Relaxed structures from a DFT study of an adlayer of SiH3 on Si-terminated NiSi2(111)

They can include metastable forms and reference structures, such as a clean host or a free molecule. Learned potentials proposed many of the starting structures, and made any amorphous part.

A slab (H33Ni36Si83), relaxed in rev-vdW-DF2 with the first 54 atoms held:
152
Lattice="11.5344 0 0 -5.7672 9.9891 0 0 0 27.5" pbc="T T F"
Si 0 2.22 6
Si 3.845 2.22 6
Si 7.69 2.22 6
Si -1.922 5.55 6
Si 1.922 5.55 6
Si 5.767 5.55 6
Si -3.845 8.879 6
Si 0 8.879 6
Si 3.845 8.879 6
Ni 1.922 1.11 6.785
Ni 5.767 1.11 6.785
Ni 9.612 1.11 6.785
Ni 0 4.44 6.785
Ni 3.845 4.44 6.785
Ni 7.69 4.44 6.785
Ni -1.922 7.769 6.785
Ni 1.922 7.769 6.785
Ni 5.767 7.769 6.785
Si 0 0 7.57
Si 3.845 0 7.57
Si 7.69 0 7.57
Si -1.922 3.33 7.57
Si 1.922 3.33 7.57
Si 5.767 3.33 7.57
Si -3.845 6.659 7.57
Si 0 6.659 7.57
Si 3.845 6.659 7.57
Si 1.922 1.11 9.139
Si 5.767 1.11 9.139
Si 9.612 1.11 9.139
Si 0 4.44 9.139
Si 3.845 4.44 9.139
Si 7.69 4.44 9.139
Si -1.922 7.769 9.139
Si 1.922 7.769 9.139
Si 5.767 7.769 9.139
Ni 0 0 9.924
Ni 3.845 0 9.924
Ni 7.69 0 9.924
Ni -1.922 3.33 9.924
Ni 1.922 3.33 9.924
Ni 5.767 3.33 9.924
Ni -3.845 6.659 9.924
Ni 0 6.659 9.924
Ni 3.845 6.659 9.924
Si 0 2.22 10.709
Si 3.845 2.22 10.709
Si 7.69 2.22 10.709
Si -1.922 5.55 10.709
Si 1.922 5.55 10.709
Si 5.767 5.55 10.709
Si -3.845 8.879 10.709
Si 0 8.879 10.709
Si 3.845 8.879 10.709
Si -1.89 3.308 12.283
Si 1.955 3.304 12.284
Si 5.813 3.333 12.287
Si -3.8 6.638 12.277
Si 3.876 6.646 12.274
Si 0.032 6.659 12.282
Si -5.74 9.962 12.275
Si -1.908 9.959 12.285
Si 1.963 9.975 12.289
Ni 0.028 2.186 13.04
Ni 3.904 2.189 13.033
Ni 7.721 2.21 13.047
Ni -1.872 5.526 13.03
Ni 1.943 5.533 13.037
Ni 0.027 8.884 13.048
Ni 5.816 5.573 13.071
Ni -3.842 8.835 13.074
Ni 3.895 8.845 13.05
Si 3.886 4.431 13.72
Si 1.958 1.081 13.758
Si 9.636 1.082 13.821
Si 0.025 4.407 13.809
Si 7.741 4.43 13.811
Si -1.89 7.742 13.792
Si 1.952 7.758 13.799
Si 5.83 1.094 13.872
Si 5.791 7.765 13.962
Si 3.892 2.204 15.407
Si 1.931 5.506 15.436
Si 0.025 2.188 15.456
Si 7.776 2.21 15.474
Si -1.861 5.518 15.468
Si 5.859 5.584 15.473
Si -3.825 8.814 15.501
Si 3.874 8.848 15.453
Si 0.06 8.881 15.456
Ni 1.994 1.089 16.006
Ni 3.897 4.421 15.951
Ni -1.882 7.732 16.042
Ni 9.631 1.057 16.086
Ni 0.035 4.366 16.075
Ni 7.757 4.449 16.07
Ni 1.956 7.754 16.06
Ni 5.864 1.095 16.205
Ni 5.798 7.758 16.373
Si 5.797 3.367 16.747
Si 0.053 6.648 16.809
Si 3.825 6.551 16.85
Si -1.889 9.972 16.798
Si 0.062 0.1 16.88
Si 1.989 3.289 16.916
Si -1.893 3.304 16.998
Si -3.71 6.595 17.215
Si 2.086 9.857 17.222
Si 5.739 1.266 18.443
H 1.767 5.496 18.585
Si 5.309 8.095 18.59
H 4.138 9.038 18.567
H 5.311 5.508 18.695
H -3.393 8.493 18.662
H 4.496 1.953 18.885
H 0.402 2.28 18.869
Si 5.96 4.197 18.934
H -1.816 5.844 18.903
H 6.881 2.061 18.995
H 0.033 4.442 19.029
H 7.421 4.534 18.963
Si -0.303 5.875 18.973
Si 2.866 6.443 19.005
Si -2.074 9.107 18.967
Si 0.467 0.785 19.115
H 2.166 7.755 19.059
H -1.013 8.07 19.068
H 9.538 1.25 19.221
H 3.71 4.167 19.244
H -0.049 9.963 19.212
Si 9.466 2.739 19.342
Si 2.479 3.318 19.28
H 1.89 0.499 19.353
H 6.419 8.679 19.427
H 4.854 7.082 19.596
H 2.91 2.059 19.932
Si -3.546 6.245 19.898
H 8.169 3.014 19.998
Si 2.018 9.613 19.974
H 0.107 6.551 20.243
H -1.038 3.194 20.317
H 5.622 3.661 20.286
H 1.546 3.947 20.257
H -2.111 9.868 20.253
H -0.276 0.547 20.386
H 3.238 6.062 20.4
H 6.59 6.373 20.429
H -2.817 7.413 20.504
H 0.965 8.696 20.521
H 3.334 9.156 20.528
H 7.517 0.932 20.651
H 8.564 5.093 20.662

A slab (H33Ni36Si83), relaxed in rev-vdW-DF2 with the first 54 atoms held:
152
Lattice="11.5344 0 0 -5.7672 9.9891 0 0 0 27.5" pbc="T T F"
Si 0 2.22 6
Si 3.845 2.22 6
Si 7.69 2.22 6
Si -1.922 5.55 6
Si 1.922 5.55 6
Si 5.767 5.55 6
Si -3.845 8.879 6
Si 0 8.879 6
Si 3.845 8.879 6
Ni 1.922 1.11 6.785
Ni 5.767 1.11 6.785
Ni 9.612 1.11 6.785
Ni 0 4.44 6.785
Ni 3.845 4.44 6.785
Ni 7.69 4.44 6.785
Ni -1.922 7.769 6.785
Ni 1.922 7.769 6.785
Ni 5.767 7.769 6.785
Si 0 0 7.57
Si 3.845 0 7.57
Si 7.69 0 7.57
Si -1.922 3.33 7.57
Si 1.922 3.33 7.57
Si 5.767 3.33 7.57
Si -3.845 6.659 7.57
Si 0 6.659 7.57
Si 3.845 6.659 7.57
Si 1.922 1.11 9.139
Si 5.767 1.11 9.139
Si 9.612 1.11 9.139
Si 0 4.44 9.139
Si 3.845 4.44 9.139
Si 7.69 4.44 9.139
Si -1.922 7.769 9.139
Si 1.922 7.769 9.139
Si 5.767 7.769 9.139
Ni 0 0 9.924
Ni 3.845 0 9.924
Ni 7.69 0 9.924
Ni -1.922 3.33 9.924
Ni 1.922 3.33 9.924
Ni 5.767 3.33 9.924
Ni -3.845 6.659 9.924
Ni 0 6.659 9.924
Ni 3.845 6.659 9.924
Si 0 2.22 10.709
Si 3.845 2.22 10.709
Si 7.69 2.22 10.709
Si -1.922 5.55 10.709
Si 1.922 5.55 10.709
Si 5.767 5.55 10.709
Si -3.845 8.879 10.709
Si 0 8.879 10.709
Si 3.845 8.879 10.709
Si -1.883 3.318 12.282
Si 1.967 3.296 12.281
Si 5.805 3.309 12.276
Si -3.823 6.637 12.279
Si 0.035 6.64 12.297
Si 3.871 6.634 12.281
Si -5.729 9.967 12.272
Si -1.877 9.962 12.28
Si 1.967 9.981 12.281
Ni 0.044 2.198 13.025
Ni -3.806 8.852 13.023
Ni 3.881 8.859 13.025
Ni 3.9 2.188 13.066
Ni 7.732 2.213 13.065
Ni -1.905 5.541 13.059
Ni 1.957 5.503 13.059
Ni 5.791 5.519 13.064
Ni 0.062 8.871 13.058
Si 1.948 1.072 13.807
Si 9.675 1.078 13.808
Si 0.018 4.406 13.804
Si 3.874 4.406 13.847
Si 7.726 4.43 13.849
Si 1.981 7.733 13.803
Si -1.88 7.77 13.802
Si 5.805 7.767 13.806
Si 5.826 1.083 13.85
Si 0.049 2.149 15.443
Si 3.896 2.107 15.418
Si 7.823 2.211 15.42
Si 5.771 5.56 15.416
Si 3.944 8.847 15.447
Si -3.803 8.872 15.44
Si 1.942 5.488 15.48
Si -1.862 5.564 15.479
Si 0.107 8.822 15.478
Ni 1.973 1.043 16.078
Ni 9.707 1.076 16.078
Ni -0.021 4.399 16.064
Ni 2.028 7.663 16.063
Ni -1.819 7.808 16.062
Ni 5.812 7.757 16.077
Ni 5.863 1.078 16.201
Ni 3.893 4.374 16.194
Ni 7.734 4.429 16.199
Si 1.923 3.253 16.726
Si 5.827 3.296 16.735
Si -3.784 6.698 16.727
Si 2.051 9.92 16.73
Si 0.06 6.623 17.015
Si -1.87 3.254 17.068
Si 3.944 6.636 17.065
Si -1.891 9.98 17.071
Si -5.706 9.952 17.245
Si 6.284 1.331 18.484
H 7.721 1.777 18.544
H 0.059 2.201 18.506
H 3.573 2.402 18.523
Si 3.924 3.867 18.481
Si 7.289 4.659 18.483
H 6.187 5.684 18.535
H -3.763 8.841 18.497
H 3.892 8.829 18.504
Si 1.047 3.274 18.861
Si -3.335 7.449 18.86
Si 2.47 9.147 18.863
H 0.366 4.574 18.96
H -1.869 7.385 18.964
H 1.681 7.908 18.95
H 2.835 4.717 19.112
H -2.977 5.183 19.131
H 0.328 9.963 19.135
H 2.092 0.83 19.348
H 9.828 1.291 19.349
H 5.555 7.754 19.351
Si 3.483 0.323 19.494
H 5.645 2.212 19.494
Si 9.574 2.751 19.49
H 6.845 3.671 19.498
H 4.982 3.968 19.519
Si 0.061 6.623 19.507
Si 4.415 6.807 19.488
Si -5.709 9.953 19.946
H -0.986 5.705 20.058
H 1.38 6.174 20.058
H -0.21 7.988 20.062
H 1.711 2.945 20.154
H -3.961 7.044 20.151
H 2.425 9.879 20.161
H -0.89 3.385 20.323
H 3.335 7.421 20.324
H -2.273 9.07 20.331
H 4.185 1.304 20.373
H 8.374 2.873 20.368
H 4.906 5.703 20.364
H 0.343 1.289 20.566
H -4.701 9.042 20.561
H 4.535 9.534 20.564

A slab (H36Ni36Si84), relaxed in rev-vdW-DF2 with the first 54 atoms held:
156
Lattice="11.5344 0 0 -5.7672 9.9891 0 0 0 27.5" pbc="T T F"
Si 0 2.22 6
Si 3.845 2.22 6
Si 7.69 2.22 6
Si -1.922 5.55 6
Si 1.922 5.55 6
Si 5.767 5.55 6
Si -3.845 8.879 6
Si 0 8.879 6
Si 3.845 8.879 6
Ni 1.922 1.11 6.785
Ni 5.767 1.11 6.785
Ni 9.612 1.11 6.785
Ni 0 4.44 6.785
Ni 3.845 4.44 6.785
Ni 7.69 4.44 6.785
Ni -1.922 7.769 6.785
Ni 1.922 7.769 6.785
Ni 5.767 7.769 6.785
Si 0 0 7.57
Si 3.845 0 7.57
Si 7.69 0 7.57
Si -1.922 3.33 7.57
Si 1.922 3.33 7.57
Si 5.767 3.33 7.57
Si -3.845 6.659 7.57
Si 0 6.659 7.57
Si 3.845 6.659 7.57
Si 1.922 1.11 9.139
Si 5.767 1.11 9.139
Si 9.612 1.11 9.139
Si 0 4.44 9.139
Si 3.845 4.44 9.139
Si 7.69 4.44 9.139
Si -1.922 7.769 9.139
Si 1.922 7.769 9.139
Si 5.767 7.769 9.139
Ni 0 0 9.924
Ni 3.845 0 9.924
Ni 7.69 0 9.924
Ni -1.922 3.33 9.924
Ni 1.922 3.33 9.924
Ni 5.767 3.33 9.924
Ni -3.845 6.659 9.924
Ni 0 6.659 9.924
Ni 3.845 6.659 9.924
Si 0 2.22 10.709
Si 3.845 2.22 10.709
Si 7.69 2.22 10.709
Si -1.922 5.55 10.709
Si 1.922 5.55 10.709
Si 5.767 5.55 10.709
Si -3.845 8.879 10.709
Si 0 8.879 10.709
Si 3.845 8.879 10.709
Si -1.886 3.293 12.28
Si 1.965 3.3 12.278
Si 5.807 3.307 12.285
Si -3.811 6.632 12.279
Si 0.027 6.649 12.277
Si 3.853 6.63 12.278
Si -5.734 9.974 12.282
Si -1.899 9.96 12.277
Si 1.966 9.968 12.278
Ni 0.043 2.212 13.044
Ni 3.898 2.177 13.044
Ni -1.876 5.507 13.049
Ni 5.785 5.552 13.047
Ni 0.043 8.887 13.05
Ni 3.885 8.851 13.039
Ni 7.731 2.182 13.072
Ni 1.92 5.519 13.058
Ni -3.826 8.847 13.056
Si 1.955 1.089 13.817
Si 9.679 1.078 13.835
Si 3.863 4.404 13.785
Si 7.713 4.416 13.759
Si -1.875 7.744 13.758
Si 1.956 7.75 13.787
Si 5.815 1.092 13.889
Si 0.03 4.394 13.903
Si 5.79 7.758 13.864
Si 3.913 2.143 15.421
Si -1.865 5.481 15.438
Si 1.915 5.46 15.443
Si 5.778 5.521 15.421
Si -3.827 8.814 15.436
Si 3.888 8.835 15.433
Si 0.071 8.871 15.45
Si 7.792 2.136 15.468
Si 0.115 2.17 15.469
Ni 3.861 4.351 16.046
Ni 7.725 4.397 16.012
Ni -1.847 7.699 16.01
Ni 1.974 7.726 16.048
Ni 2.011 1.048 16.091
Ni 9.735 1.036 16.108
Ni 5.887 1.09 16.237
Ni 5.821 7.764 16.198
Ni 0.047 4.373 16.268
Si 3.786 6.488 16.83
Si 9.606 3.233 16.868
Si 5.832 3.327 16.878
Si -3.772 6.585 16.871
Si 0.046 6.665 16.896
Si -1.95 9.789 16.857
Si 0.115 0.017 17.078
Si 2.061 9.922 17.082
Si 2.136 3.209 17.209
Si 4.912 1.145 18.313
Si 4.94 7.773 18.308
H 3.869 2.214 18.433
Si -0.096 4.341 18.513
H 3.984 8.89 18.539
H 7.56 2.395 18.819
H -3.362 8.749 18.897
H -0.149 2.94 18.995
Si 8.675 3.377 19.031
Si 5.49 4.213 19.021
H 6.164 5.533 18.968
H 4.03 4.514 19.087
H -1.27 5.037 19.142
Si 0.65 7.246 19.129
Si -3.209 7.269 19.052
H 0.342 8.717 19.111
H 1.081 5.007 19.189
H 2.119 7.003 19.197
H 8.041 4.702 19.266
H -1.775 7.027 19.331
Si 0.66 0.39 19.422
Si 8.221 0.066 19.512
H 2.075 0.872 19.461
H 9.48 0.851 19.587
H 5.495 7.332 19.606
H 5.417 0.811 19.662
H -0.225 1.438 19.985
Si 2.379 3.496 20.007
H 7.202 0.801 20.317
H 9.393 3.003 20.285
H 5.896 3.484 20.264
H 7.55 6.828 20.255
H 2.682 8.79 20.267
H 0.033 6.725 20.388
H -5.233 9.23 20.368
H 3.478 2.604 20.507
H 2.625 4.846 20.613
H 1.143 3.004 20.691
H -1.899 9.044 21.121
H 5.419 5.708 21.617
H 3.478 7.16 21.829
H 4.926 0.808 22.429
Si -1.96 9.812 22.399
H 2.502 0.538 22.482
Si 4.614 6.534 22.563
H 5.485 7.601 23.136
H -1.83 8.868 23.544
H 4.093 5.666 23.656
